Relaxed point defects in PrTb3Ca4Al4Te16 (P-1)

Each is one defect in a periodic cell, named by the atoms that it adds and removes. Nearby atoms may have rearranged, and its site needn't be the most stable one. Unless it was free, the lattice is the bulk crystal's, which may come from another functional.

Ca in place of one Te atom (Al8Ca9Pr2Tb6Te31, charge +1, atomic moments summing to 0.3 μB), relaxed in r2SCAN+rVV10:
56
Lattice="0.0304 8.9366 7.1535 -0.0134 -8.9435 7.1622 15.415 0.038 0.0185" pbc="T T T"
Pr 0.172 0.089 0.253
Te 10.119 0.182 1.822
Te 6.268 -2.15 1.883
Te 6.518 2.31 1.871
Al 1.445 2.026 2.566
Tb 7.705 -4.431 3.622
Tb 7.673 0.09 3.654
Ca 11.678 2.282 3.652
Ca 3.684 -2.366 3.836
Al 14.014 -2.246 4.373
Te 1.051 -2.261 5.35
Te 12.782 -0.133 5.326
Te 1.383 2.334 5.297
Te 8.845 -2.169 5.362
Te 5.156 -0.142 5.419
Te 8.97 2.315 5.356
Te 12.85 4.694 5.396
Te 5.206 4.759 5.423
Te 1.364 -6.58 5.493
Te 5.279 -4.383 5.514
Te 12.864 -4.313 5.469
Al 6.438 -2.211 6.438
Al 6.643 6.784 6.414
Pr 15.389 0.152 7.111
Ca 3.997 2.281 7.069
Tb 15.384 4.515 7.058
Ca 3.495 6.768 7.218
Ca 3.901 -6.675 7.286
Tb 15.361 -4.388 7.309
Ca 11.384 -2.186 7.259
Ca 11.489 6.817 7.296
Al 8.942 -6.657 7.961
Al 8.994 2.31 7.968
Te 14.043 -2.117 8.947
Te 14.155 6.679 8.931
Te 14.182 -6.519 9.048
Te 10.159 -4.56 8.962
Te 2.49 -4.522 8.952
Te 6.44 -2.15 9.047
Te 10.211 0.219 8.981
Te 2.562 0.278 8.996
Te 6.538 2.305 8.984
Te 14.3 2.434 9.038
Te 2.507 4.409 8.976
Te 10.207 4.408 8.973
Al 1.287 2.276 10.061
Ca 3.688 -2.177 10.518
Tb 7.726 -4.405 10.745
Tb 7.729 0.092 10.739
Ca 11.724 2.299 10.863
Al 13.985 -2.128 11.536
Te 1.109 -2.209 12.415
Te 8.965 -2.158 12.494
Te 9.001 2.281 12.503
Te 5.184 -0.123 12.622
Te 12.978 -0.013 12.641

Pr in place of one Te atom (Al8Ca8Pr3Tb6Te31, charge +1), loosely relaxed in r2SCAN+rVV10:
56
Lattice="0.0304 8.9366 7.1535 -0.0134 -8.9435 7.1622 15.415 0.038 0.0185" pbc="T T T"
Te 2.657 0.184 1.829
Te 14.328 2.275 1.837
Te 10.273 0.121 1.897
Te 6.653 2.198 1.863
Al 1.372 2.252 2.806
Tb 7.666 -0.233 3.421
Ca 3.674 -2.254 3.545
Ca 11.844 2.196 3.691
Al 14.067 -2.302 4.361
Te 5.206 4.593 5.153
Te 1.111 -2.309 5.322
Te 8.878 -2.228 5.342
Te 5.269 -0.081 5.269
Te 1.143 6.542 5.265
Te 1.442 -6.662 5.417
Te 12.914 -4.412 5.399
Te 5.205 -4.318 5.35
Te 12.783 -0.238 5.373
Te 1.332 2.238 5.405
Te 12.868 4.564 5.452
Al 6.357 6.851 6.217
Al 6.416 -2.212 6.293
Ca 4.003 2.225 7.048
Pr 7.852 4.307 6.98
Ca 4.088 -6.641 7.15
Tb 0.02 -4.516 7.139
Pr 0.129 8.888 7.114
Ca 11.396 -2.365 7.241
Pr 15.366 0.011 7.211
Tb 0.019 4.424 7.166
Ca 11.465 6.708 7.29
Al 9.31 1.743 7.421
Al 9.06 -6.757 7.962
Te 2.527 -4.588 8.929
Te 14.061 -2.338 8.923
Te 6.334 -2.037 8.908
Te 2.584 0.192 8.943
Te 6.603 2.135 8.889
Te 10.331 4.214 8.928
Te 2.581 4.36 8.879
Te 6.399 6.598 8.918
Te 14.136 6.673 8.917
Te 10.286 -4.697 9.046
Te 10.339 -0.036 9.063
Te 14.325 2.337 9.073
Al 1.394 2.29 9.972
Tb 7.636 -4.243 10.407
Ca 3.649 -2.185 10.595
Tb 7.773 0.107 10.691
Tb 7.76 4.407 10.702
Ca 11.736 2.171 10.842
Al 14.061 -2.316 11.519
Te 8.907 -2.194 12.365
Te 5.173 -0.052 12.421
Te 12.884 -0.206 12.531
Te 9.042 2.244 12.499

Pr in place of one Te atom (Al8Ca8Pr3Tb6Te31, charge +3), relaxed in r2SCAN+rVV10:
56
Lattice="0.0304 8.9366 7.1535 -0.0134 -8.9435 7.1622 15.415 0.038 0.0185" pbc="T T T"
Te 10.111 0.144 1.8
Te 6.244 -2.136 1.874
Te 6.549 2.317 1.873
Te 14.309 2.411 1.973
Al 1.541 1.831 2.588
Tb 7.726 -4.456 3.633
Ca 11.675 2.212 3.637
Tb 7.702 0.115 3.67
Ca 3.727 -2.369 3.942
Al 14.036 -2.256 4.358
Te 8.878 -2.168 5.328
Te 12.82 -0.15 5.32
Te 1.426 2.311 5.296
Te 8.978 2.332 5.342
Te 1.071 -2.275 5.355
Te 5.202 -0.134 5.435
Te 12.849 4.637 5.393
Te 5.202 4.756 5.392
Te 1.385 -6.606 5.503
Te 5.332 -4.366 5.532
Te 12.909 -4.335 5.456
Al 6.503 -2.19 6.447
Al 6.702 6.795 6.403
Tb 15.37 4.469 7.036
Pr 15.414 0.146 7.11
Ca 4.03 2.252 7.069
Pr 15.157 -8.722 7.205
Ca 4.005 -6.621 7.209
Ca 11.395 -2.2 7.228
Pr 3.54 6.685 7.187
Tb 15.402 -4.387 7.299
Ca 11.469 6.74 7.34
Al 8.965 -6.678 7.946
Al 8.988 2.293 7.949
Te 10.239 -4.601 8.93
Te 14.072 -2.137 8.928
Te 10.175 4.407 8.947
Te 14.214 6.693 8.9
Te 2.504 -4.671 8.992
Te 10.236 0.22 8.951
Te 2.589 0.308 9.013
Te 6.541 2.299 8.988
Te 14.294 2.436 9.026
Te 2.492 4.428 9.014
Te 6.468 -2.156 9.052
Al 1.248 2.243 10.081
Ca 3.669 -2.218 10.396
Tb 7.819 -4.402 10.686
Tb 7.783 0.088 10.693
Ca 11.687 2.361 10.812
Al 13.921 -2.206 11.486
Te 1.101 -2.156 12.42
Te 8.995 -2.156 12.479
Te 12.742 -0.117 12.487
Te 9 2.26 12.491
Te 5.156 -0.159 12.587

Pr in place of one Te atom (Al8Ca8Pr3Tb6Te31, charge +5), loosely relaxed in r2SCAN+rVV10:
56
Lattice="0.0304 8.9366 7.1535 -0.0134 -8.9435 7.1622 15.415 0.038 0.0185" pbc="T T T"
Pr 4.416 0.732 1.493
Te 14.147 -2.176 1.83
Te 10.296 0.154 1.815
Te 6.195 -2.036 1.913
Te 14.188 2.29 1.915
Al 0.908 2.735 3.165
Tb 7.888 0.15 3.64
Tb 7.722 -4.35 3.77
Ca 3.679 -2.668 3.849
Ca 11.648 2.226 3.814
Al 14.028 -2.295 4.436
Te 5.026 -0.053 5.016
Te 5.203 4.629 5.333
Te 8.959 -6.641 5.36
Te 1.098 -2.299 5.391
Te 12.815 -0.201 5.416
Te 8.899 2.399 5.391
Te 1.109 6.683 5.409
Te 1.408 -6.798 5.5
Te 12.933 -4.426 5.49
Te 8.808 -2.058 5.47
Te 12.94 4.478 5.539
Te 1.358 2.226 5.578
Te 5.31 -4.396 5.732
Al 6.349 -2.057 6.384
Al 6.42 6.615 6.459
Ca 4.113 2.227 7.037
Tb 0.059 -4.564 7.138
Ca 11.432 -2.264 7.317
Pr 15.314 -0.038 7.299
Tb 15.416 4.53 7.286
Ca 11.424 6.606 7.321
Al 9.261 -6.65 7.929
Al 9.033 2.293 7.984
Te 6.78 -6.476 8.912
Te 2.777 -5.271 8.907
Te 14.182 -2.438 8.985
Te 6.277 -2.041 9.023
Te 10.137 0.167 8.974
Te 14.122 2.336 9.005
Te 10.121 4.411 9.041
Te 10.305 -4.564 9.071
Te 2.593 0.205 9.074
Te 6.541 2.387 9.052
Te 2.53 4.184 9.063
Al 1.046 2.163 10.062
Ca 3.559 -2.422 10.599
Tb 7.778 -4.242 10.779
Tb 7.73 0.071 10.788
Ca 11.624 2.301 10.843
Ca 4.149 2.243 11.076
Al 14.042 -2.412 11.562
Te 12.582 -0.349 12.321
Te 8.819 -2.078 12.647
Te 5.075 -0.159 12.806
Pr 14.977 0.061 14.101

Pr in place of one Te atom (Al8Ca8Pr3Tb6Te31, charge -1), relaxed in r2SCAN+rVV10:
56
Lattice="0.0304 8.9366 7.1535 -0.0134 -8.9435 7.1622 15.415 0.038 0.0185" pbc="T T T"
Pr 0.144 0.058 0.166
Te 10.133 0.153 1.838
Te 6.545 2.266 1.84
Te 6.311 -2.201 2.061
Al 1.424 1.988 2.476
Tb 7.691 -4.395 3.655
Tb 7.635 0.018 3.671
Ca 11.666 2.262 3.68
Ca 3.809 -2.45 3.92
Al 14.027 -2.279 4.365
Te 1.376 2.328 5.249
Te 5.148 4.65 5.195
Te 1.07 -2.297 5.321
Te 12.799 -0.157 5.331
Te 8.95 2.289 5.348
Te 8.908 -2.172 5.392
Te 12.897 4.68 5.391
Te 1.351 -6.598 5.488
Te 12.857 -4.336 5.483
Te 5.154 -0.143 5.479
Te 5.328 -4.462 5.62
Al 6.496 6.813 6.344
Al 6.476 -2.227 6.421
Ca 3.987 2.324 7.018
Tb 0.055 4.538 7.033
Pr 0.023 0.122 7.055
Pr 3.708 6.684 7.214
Ca 3.859 -6.794 7.31
Tb 15.381 -4.444 7.3
Ca 11.425 -2.188 7.3
Ca 11.476 6.799 7.25
Al 8.968 -6.691 7.95
Al 9.002 2.331 7.967
Te 2.492 -4.557 8.942
Te 14.11 -2.133 8.936
Te 2.581 0.288 8.937
Te 14.152 6.676 8.906
Te 14.142 -6.567 9.033
Te 10.187 -4.587 8.959
Te 6.473 -2.152 9.027
Te 10.202 0.224 8.979
Te 6.544 2.341 8.957
Te 14.284 2.437 8.971
Te 2.517 4.377 8.999
Te 10.221 4.422 8.974
Al 1.249 2.235 10.038
Ca 3.723 -2.164 10.455
Tb 7.716 -4.431 10.723
Tb 7.678 0.115 10.732
Ca 11.73 2.309 10.818
Al 14.048 -2.151 11.548
Te 1.205 -2.202 12.367
Te 5.114 -0.002 12.415
Te 8.872 -2.153 12.512
Te 9.028 2.275 12.488
Te 12.967 -0.026 12.583

Pr in place of one Te atom (Al8Ca8Pr3Tb6Te31, charge -3), relaxed in r2SCAN+rVV10:
56
Lattice="0.0304 8.9366 7.1535 -0.0134 -8.9435 7.1622 15.415 0.038 0.0185" pbc="T T T"
Pr 15.238 0.296 0.332
Te 9.994 -0.04 1.73
Te 2.65 0.031 1.787
Te 6.477 2.174 1.798
Te 6.436 -2.358 1.911
Al 1.262 2.227 2.482
Ca 3.706 -2.314 3.529
Tb 7.73 4.252 3.517
Tb 7.648 0.018 3.573
Tb 7.77 -4.58 3.702
Ca 11.38 1.901 3.669
Al 14.174 -2.305 4.333
Te 13.467 0.154 4.947
Te 12.802 4.619 5.071
Te 1.453 2.327 5.23
Te 8.929 6.546 5.285
Te 1.228 -6.673 5.441
Te 5.2 -4.359 5.421
Te 1.131 -2.596 5.392
Te 5.129 -0.203 5.42
Te 8.929 2.171 5.433
Te 5.271 4.536 5.378
Te 9.035 -6.689 5.472
Te 8.794 -2.27 5.477
Te 12.67 -4.072 5.571
Al 6.506 6.593 6.443
Al 6.355 -2.254 6.501
Ca 11.528 -1.364 6.699
Tb 15.385 4.467 6.963
Ca 3.955 -6.731 7.118
Pr 0.347 -0.017 7.074
Ca 4.043 2.254 7.098
Ca 11.403 6.661 7.195
Tb 15.323 -4.68 7.454
Al 8.957 2.171 8.081
Te 13.081 -6.519 8.358
Al 9.2 -6.378 8.406
Te 14.041 -2.082 8.794
Te 2.437 4.386 8.819
Te 2.583 -4.504 8.91
Te 14.287 2.256 8.908
Te 14.076 6.538 8.861
Pr 11.464 -4.08 9.01
Te 10.242 4.299 8.98
Te 6.522 -2.26 9.119
Te 10.302 0.113 9.102
Te 2.713 0.252 9.132
Te 6.516 2.167 9.107
Al 1.298 2.317 9.97
Ca 3.75 -2.275 10.762
Tb 7.809 0.056 10.919
Ca 11.708 2.336 10.935
Al 14.086 -2.122 11.446
Te 1.059 -2.142 12.521
Te 12.807 -0.148 12.53
Te 5.281 -0.229 12.633

Pr in place of one Te atom (Al8Ca8Pr3Tb6Te31, charge +2, atomic moments summing to 0.5 μB), relaxed in r2SCAN+rVV10:
56
Lattice="0.0304 8.9366 7.1535 -0.0134 -8.9435 7.1622 15.415 0.038 0.0185" pbc="T T T"
Te 2.68 0.202 1.803
Te 6.617 2.21 1.821
Te 14.348 2.283 1.828
Te 10.266 0.155 1.9
Al 1.386 2.254 2.805
Tb 7.639 -0.226 3.341
Ca 3.634 -2.24 3.508
Ca 11.894 2.204 3.68
Al 14.072 -2.306 4.37
Te 5.278 -0.055 5.227
Te 5.247 4.648 5.234
Te 5.234 -4.286 5.319
Te 1.117 -2.301 5.327
Te 8.868 -2.198 5.296
Te 1.126 6.543 5.259
Te 1.416 -6.649 5.397
Te 12.919 -4.419 5.402
Te 12.763 -0.24 5.365
Te 1.334 2.241 5.399
Te 12.842 4.567 5.466
Al 6.303 6.915 6.229
Al 6.415 -2.17 6.28
Pr 7.966 4.17 6.884
Ca 4.043 -6.605 7.111
Tb 0.028 -4.501 7.147
Ca 3.986 2.215 7.054
Ca 11.413 -2.376 7.215
Pr 15.354 0.014 7.203
Tb 0.018 4.428 7.161
Ca 11.491 6.703 7.335
Al 9.373 1.625 7.563
Al 9.053 -6.727 7.986
Te 6.396 6.524 8.846
Te 2.541 -4.58 8.935
Te 14.048 -2.33 8.926
Te 6.298 -2.004 8.893
Te 2.576 0.191 8.939
Te 6.629 2.175 8.897
Te 2.586 4.36 8.864
Te 14.159 6.68 8.932
Te 10.3 -4.683 9.05
Te 10.312 4.204 8.96
Te 14.32 2.346 9.062
Te 10.358 -0.151 9.175
Al 1.39 2.295 9.956
Tb 7.63 -4.236 10.331
Ca 3.614 -2.179 10.597
Tb 7.728 0.077 10.707
Tb 7.814 4.346 10.783
Ca 11.785 2.15 10.858
Al 14.043 -2.318 11.52
Te 5.124 -0.009 12.391
Te 8.844 -2.18 12.459
Te 9.078 2.194 12.525
Te 12.863 -0.22 12.555
Pr 0.119 -0.049 14.274

Pr in place of one Te atom (Al8Ca8Pr3Tb6Te31, charge +4, atomic moments summing to 0.3 μB), loosely relaxed in r2SCAN+rVV10:
56
Lattice="0.0304 8.9366 7.1535 -0.0134 -8.9435 7.1622 15.415 0.038 0.0185" pbc="T T T"
Te 10.13 0.14 1.806
Te 6.248 -2.157 1.859
Te 6.567 2.322 1.854
Al 1.259 2.312 2.824
Tb 7.77 -4.444 3.632
Tb 7.698 0.114 3.647
Ca 11.627 2.208 3.682
Ca 3.748 -2.435 3.952
Al 14.029 -2.229 4.371
Te 1.073 -2.216 5.343
Te 8.891 -2.141 5.317
Te 12.806 -0.137 5.339
Te 8.939 2.328 5.341
Te 12.892 -4.327 5.423
Te 5.184 -0.147 5.395
Te 1.429 2.349 5.416
Te 12.853 4.601 5.426
Te 5.244 4.694 5.355
Te 1.43 -6.631 5.513
Te 5.393 -4.364 5.539
Al 6.523 -2.161 6.44
Al 6.731 6.752 6.392
Pr 15.087 -8.726 7.091
Ca 4.107 -6.619 7.131
Ca 4.105 2.215 7.102
Tb 15.323 4.515 7.136
Pr 3.583 6.558 7.148
Tb 15.39 -4.369 7.187
Ca 11.376 -2.201 7.231
Pr 15.348 0.133 7.175
Ca 11.452 6.731 7.347
Al 8.988 -6.688 7.94
Al 8.993 2.283 7.943
Te 2.54 -4.649 8.919
Te 10.277 -4.618 8.917
Te 14.071 -2.205 8.925
Te 10.235 0.209 8.943
Te 10.19 4.395 8.931
Te 14.215 6.774 8.916
Te 6.478 -2.154 9.042
Te 2.578 0.273 8.989
Te 6.563 2.307 9.018
Te 2.497 4.391 9.041
Te 14.219 -6.512 9.074
Te 14.294 2.44 9.092
Al 1.268 2.205 10.091
Ca 3.699 -2.205 10.411
Tb 7.857 -4.4 10.65
Tb 7.794 0.078 10.697
Ca 11.658 2.352 10.802
Al 13.918 -2.266 11.482
Te 1.091 -2.173 12.43
Te 12.701 -0.163 12.433
Te 9.017 -2.172 12.465
Te 9.005 2.253 12.492
Te 5.16 -0.209 12.592

Tb in place of one Te atom (Al8Ca8Pr2Tb7Te31, charge +1, atomic moments summing to 1 μB), relaxed in r2SCAN+rVV10:
56
Lattice="0.0304 8.9366 7.1535 -0.0134 -8.9435 7.1622 15.415 0.038 0.0185" pbc="T T T"
Pr 0.295 0.015 0.255
Te 10.133 0.164 1.808
Te 6.265 -2.173 1.894
Te 6.538 2.291 1.856
Al 1.461 2.011 2.569
Tb 7.669 -4.436 3.607
Tb 7.681 0.057 3.639
Ca 11.697 2.268 3.64
Ca 3.703 -2.261 3.785
Al 14.041 -2.254 4.377
Te 8.853 -2.201 5.345
Te 12.793 -0.143 5.324
Te 1.377 2.324 5.296
Te 8.982 2.282 5.341
Te 5.174 4.67 5.298
Te 1.076 -2.284 5.36
Te 5.196 -0.119 5.434
Te 12.892 4.679 5.397
Te 1.376 -6.588 5.483
Te 5.223 -4.363 5.48
Te 12.859 -4.316 5.455
Al 6.44 -2.229 6.413
Al 6.557 6.77 6.381
Ca 3.997 2.261 7.042
Pr 15.398 0.148 7.107
Tb 15.432 4.528 7.07
Tb 3.645 6.623 7.15
Ca 3.92 -6.688 7.272
Tb 15.342 -4.407 7.301
Ca 11.383 -2.185 7.252
Ca 11.5 6.801 7.279
Al 8.955 -6.68 7.939
Al 9 2.297 7.961
Te 10.188 -4.584 8.938
Te 2.472 -4.547 8.933
Te 14.052 -2.125 8.947
Te 14.167 6.664 8.931
Te 14.205 -6.591 9.011
Te 6.464 -2.177 9.026
Te 10.199 0.198 8.995
Te 2.572 0.291 8.983
Te 6.532 2.292 8.961
Te 14.3 2.444 9.028
Te 2.549 4.421 8.97
Te 10.2 4.395 8.97
Al 1.271 2.257 10.056
Ca 3.698 -2.193 10.454
Tb 7.761 -4.43 10.722
Tb 7.696 0.083 10.724
Ca 11.714 2.278 10.864
Al 14.015 -2.145 11.541
Te 1.192 -2.246 12.394
Te 8.904 -2.162 12.524
Te 5.109 -0.121 12.547
Te 8.972 2.27 12.483
Te 13.056 -0.016 12.655

Tb in place of one Te atom (Al8Ca8Pr2Tb7Te31, charge +3), relaxed in r2SCAN+rVV10:
56
Lattice="0.0304 8.9366 7.1535 -0.0134 -8.9435 7.1622 15.415 0.038 0.0185" pbc="T T T"
Pr 15.272 0.165 0.123
Te 6.182 -2.092 1.844
Te 10.089 0.169 1.808
Te 14.315 2.348 2.009
Al 1.56 1.81 2.65
Tb 7.665 -4.402 3.639
Tb 7.675 0.17 3.665
Ca 11.677 2.221 3.666
Ca 3.631 -2.184 3.852
Al 14.03 -2.262 4.409
Te 8.902 -6.634 5.349
Te 8.828 -2.125 5.335
Te 1.412 2.29 5.342
Te 8.969 2.372 5.348
Te 1.062 -2.329 5.413
Te 5.182 -0.061 5.423
Te 12.833 -0.134 5.355
Te 5.235 4.733 5.384
Te 12.858 4.661 5.421
Te 1.371 -6.61 5.525
Te 5.205 -4.262 5.454
Te 12.876 -4.329 5.501
Al 6.436 -2.15 6.427
Al 6.697 6.812 6.396
Pr 0.015 0.076 7.14
Ca 4.014 2.277 7.094
Tb 15.372 4.46 7.076
Tb 3.629 6.54 7.113
Ca 4.024 -6.589 7.169
Ca 11.369 -2.162 7.243
Tb 15.368 -4.431 7.349
Ca 11.476 6.777 7.348
Al 8.953 -6.646 7.955
Al 8.978 2.344 7.961
Te 10.268 -4.59 8.934
Te 14.194 6.662 8.95
Te 6.521 -6.563 9.033
Te 2.499 -4.705 9.019
Te 14.064 -2.156 8.974
Te 6.449 -2.135 9.041
Te 10.2 0.253 8.969
Te 6.522 2.352 8.982
Te 2.508 4.485 8.996
Te 10.147 4.454 8.98
Te 2.605 0.337 9.054
Te 14.292 2.422 9.057
Al 1.251 2.275 10.102
Ca 3.654 -2.237 10.398
Tb 7.849 -4.358 10.669
Tb 7.724 0.13 10.691
Ca 11.654 2.375 10.845
Al 13.954 -2.183 11.536
Te 1.175 -2.192 12.492
Te 8.99 -2.098 12.473
Te 12.832 -0.068 12.544
Te 5.07 -0.207 12.617

Tb in place of one Te atom (Al8Ca8Pr2Tb7Te31, charge +5), loosely relaxed in r2SCAN+rVV10:
56
Lattice="0.0304 8.9366 7.1535 -0.0134 -8.9435 7.1622 15.415 0.038 0.0185" pbc="T T T"
Te 6.192 -2.205 1.823
Te 14.2 -2.062 1.77
Te 10.15 0.12 1.786
Te 6.578 2.306 1.843
Al 0.91 2.99 3.158
Tb 7.782 -4.45 3.624
Tb 7.7 0.085 3.609
Ca 11.593 2.204 3.685
Ca 3.73 -2.472 3.955
Al 14.034 -2.193 4.38
Te 8.908 -2.141 5.295
Te 12.77 -0.13 5.347
Te 8.902 2.306 5.327
Te 5.246 4.651 5.297
Te 12.893 -4.315 5.393
Te 1.069 -2.133 5.377
Te 5.181 -0.164 5.353
Te 1.482 -6.637 5.514
Te 5.418 -4.35 5.546
Te 1.431 2.35 5.531
Te 12.935 4.532 5.461
Al 6.548 -2.14 6.431
Al 6.745 6.693 6.383
Ca 4.194 -6.62 7.073
Tb 15.392 -4.364 7.098
Ca 4.195 2.197 7.086
Tb 3.699 6.392 7.076
Ca 11.361 -2.216 7.236
Tb 15.356 4.577 7.246
Pr 15.227 0.148 7.258
Ca 11.45 6.683 7.349
Al 9.002 -6.711 7.925
Al 8.982 2.247 7.929
Te 2.554 -4.657 8.917
Te 10.297 -4.641 8.897
Te 14.091 -2.278 8.942
Te 10.22 0.179 8.943
Te 2.563 0.287 8.919
Te 10.188 4.36 8.909
Te 6.47 -2.163 9.034
Te 6.566 2.29 9.041
Te 2.573 4.418 9.014
Te 14.212 -6.539 9.055
Te 14.318 2.503 9.174
Al 1.326 2.227 10.078
Ca 3.692 -2.157 10.393
Tb 7.882 -4.412 10.615
Tb 7.785 0.053 10.706
Ca 11.636 2.339 10.79
Al 13.945 -2.328 11.497
Te 12.639 -0.242 12.365
Te 1.161 -2.158 12.497
Te 9.024 -2.2 12.456
Te 9 2.236 12.482
Te 5.101 -0.296 12.651
Pr 15.046 0.215 14.11

Tb in place of one Te atom (Al8Ca8Pr2Tb7Te31, charge -1), relaxed in r2SCAN+rVV10:
56
Lattice="0.0304 8.9366 7.1535 -0.0134 -8.9435 7.1622 15.415 0.038 0.0185" pbc="T T T"
Pr 0.309 0.049 0.279
Te 10.15 0.147 1.837
Te 6.541 2.25 1.833
Te 6.281 -2.205 2.034
Al 1.421 2.052 2.5
Tb 7.65 -4.401 3.646
Tb 7.643 -0.009 3.654
Ca 11.681 2.279 3.665
Ca 3.744 -2.316 3.834
Al 14.007 -2.265 4.369
Te 5.109 4.622 5.193
Te 1.047 -2.271 5.321
Te 12.756 -0.153 5.331
Te 1.357 2.347 5.268
Te 8.965 2.27 5.344
Te 8.886 -2.205 5.403
Te 12.918 4.702 5.386
Te 1.364 -6.587 5.483
Te 12.848 -4.33 5.48
Te 5.175 -0.124 5.487
Te 5.232 -4.435 5.558
Al 6.516 6.774 6.344
Al 6.439 -2.256 6.403
Ca 3.98 2.299 7.026
Pr 15.389 0.161 7.071
Tb 0.051 4.56 7.06
Tb 3.781 6.63 7.164
Ca 11.482 6.811 7.239
Ca 3.841 -6.834 7.34
Tb 15.379 -4.436 7.292
Ca 11.415 -2.195 7.309
Al 8.964 -6.71 7.948
Al 9.001 2.322 7.963
Te 2.5 -4.518 8.911
Te 14.111 -2.13 8.938
Te 2.552 0.273 8.931
Te 14.134 6.699 8.917
Te 14.145 -6.561 9.01
Te 10.164 -4.595 8.954
Te 6.467 -2.173 9.013
Te 10.2 0.216 8.984
Te 6.538 2.319 8.951
Te 14.318 2.46 9.005
Te 2.561 4.425 8.968
Te 10.215 4.407 8.982
Al 1.299 2.259 10.04
Ca 3.711 -2.164 10.443
Tb 7.695 -4.458 10.722
Tb 7.666 0.1 10.736
Ca 11.741 2.278 10.843
Al 14.089 -2.126 11.55
Te 1.244 -2.196 12.423
Te 5.091 -0.056 12.44
Te 8.878 -2.18 12.488
Te 9.014 2.273 12.489
Te 13.07 -0.011 12.647

Tb in place of one Te atom (Al8Ca8Pr2Tb7Te31, charge +2, atomic moments summing to 0.6 μB), relaxed in r2SCAN+rVV10:
56
Lattice="0.0304 8.9366 7.1535 -0.0134 -8.9435 7.1622 15.415 0.038 0.0185" pbc="T T T"
Te 10.132 0.179 1.801
Te 6.256 -2.116 1.892
Te 14.294 2.391 1.976
Al 1.538 1.824 2.622
Tb 7.66 -4.387 3.635
Tb 7.688 0.117 3.643
Ca 11.679 2.243 3.669
Ca 3.698 -2.161 3.791
Al 14.041 -2.239 4.409
Te 8.923 -6.622 5.349
Te 1.395 2.303 5.328
Te 5.204 4.666 5.341
Te 1.088 -2.286 5.377
Te 8.849 -2.144 5.361
Te 12.817 -0.129 5.365
Te 5.211 -0.047 5.442
Te 8.976 2.333 5.351
Te 12.901 4.634 5.441
Te 1.358 -6.599 5.506
Te 5.204 -4.26 5.467
Te 12.878 -4.31 5.493
Al 6.443 -2.152 6.434
Al 6.582 6.793 6.403
Ca 3.992 2.27 7.096
Tb 0.033 4.472 7.086
Tb 3.687 6.56 7.133
Ca 4.013 -6.595 7.162
Pr 15.422 0.136 7.151
Pr 15.239 -8.762 7.265
Tb 15.391 -4.399 7.319
Ca 11.379 -2.164 7.276
Ca 11.454 6.751 7.319
Al 8.961 -6.647 7.956
Al 8.968 2.324 7.964
Te 14.176 6.688 8.946
Te 6.525 -6.595 9.024
Te 2.496 -4.688 9.001
Te 10.233 -4.575 8.962
Te 14.08 -2.153 8.974
Te 6.445 -2.143 9.047
Te 10.178 0.237 8.994
Te 2.577 0.309 9.044
Te 6.516 2.341 8.992
Te 14.284 2.441 9.042
Te 10.157 4.431 8.975
Te 2.544 4.455 9.021
Al 1.248 2.278 10.074
Ca 3.66 -2.243 10.452
Tb 7.792 -4.384 10.713
Tb 7.689 0.123 10.735
Ca 11.666 2.369 10.838
Al 13.986 -2.212 11.547
Te 1.178 -2.158 12.488
Te 8.911 -2.121 12.522
Te 12.813 -0.098 12.52
Te 5.062 -0.146 12.567

Tb in place of one Te atom (Al8Ca8Pr2Tb7Te31, charge +4, atomic moments summing to 0.3 μB), relaxed in r2SCAN+rVV10:
56
Lattice="0.0304 8.9366 7.1535 -0.0134 -8.9435 7.1622 15.415 0.038 0.0185" pbc="T T T"
Te 14.158 -2.168 1.802
Te 6.187 -2.142 1.826
Te 10.125 0.162 1.809
Te 14.217 2.411 1.939
Al 1.244 2.283 2.854
Tb 7.721 -4.408 3.642
Tb 7.689 0.141 3.637
Ca 11.62 2.221 3.714
Ca 3.682 -2.276 3.886
Al 14.021 -2.217 4.412
Te 8.866 -2.12 5.327
Te 8.923 2.356 5.35
Te 1.063 -2.23 5.394
Te 5.186 -0.078 5.391
Te 12.816 -0.113 5.382
Te 1.408 2.34 5.445
Te 5.241 4.674 5.351
Te 1.423 -6.612 5.525
Te 5.285 -4.266 5.483
Te 12.872 -4.31 5.463
Te 12.869 4.618 5.457
Al 6.484 -2.122 6.429
Al 6.714 6.753 6.381
Ca 4.132 -6.591 7.087
Ca 4.081 2.234 7.122
Tb 3.657 6.446 7.092
Pr 15.155 -8.744 7.158
Tb 15.371 -4.384 7.226
Pr 15.356 0.13 7.226
Tb 15.336 4.524 7.177
Ca 11.363 -2.169 7.256
Ca 11.45 6.75 7.352
Al 8.986 -6.663 7.947
Al 8.977 2.314 7.958
Te 2.538 -4.693 8.938
Te 10.288 -4.603 8.93
Te 6.547 -6.585 9.014
Te 14.074 -2.208 8.973
Te 6.451 -2.138 9.038
Te 10.202 0.231 8.968
Te 2.59 0.305 9.03
Te 6.54 2.338 9.023
Te 10.167 4.424 8.957
Te 2.522 4.461 9.021
Te 14.292 2.452 9.124
Al 1.274 2.249 10.103
Ca 3.667 -2.227 10.411
Tb 7.861 -4.37 10.644
Tb 7.741 0.102 10.705
Ca 11.637 2.367 10.833
Al 13.956 -2.252 11.533
Te 1.165 -2.183 12.51
Te 9.004 -2.133 12.464
Te 12.764 -0.132 12.478
Te 8.953 2.282 12.5
Te 5.073 -0.263 12.626
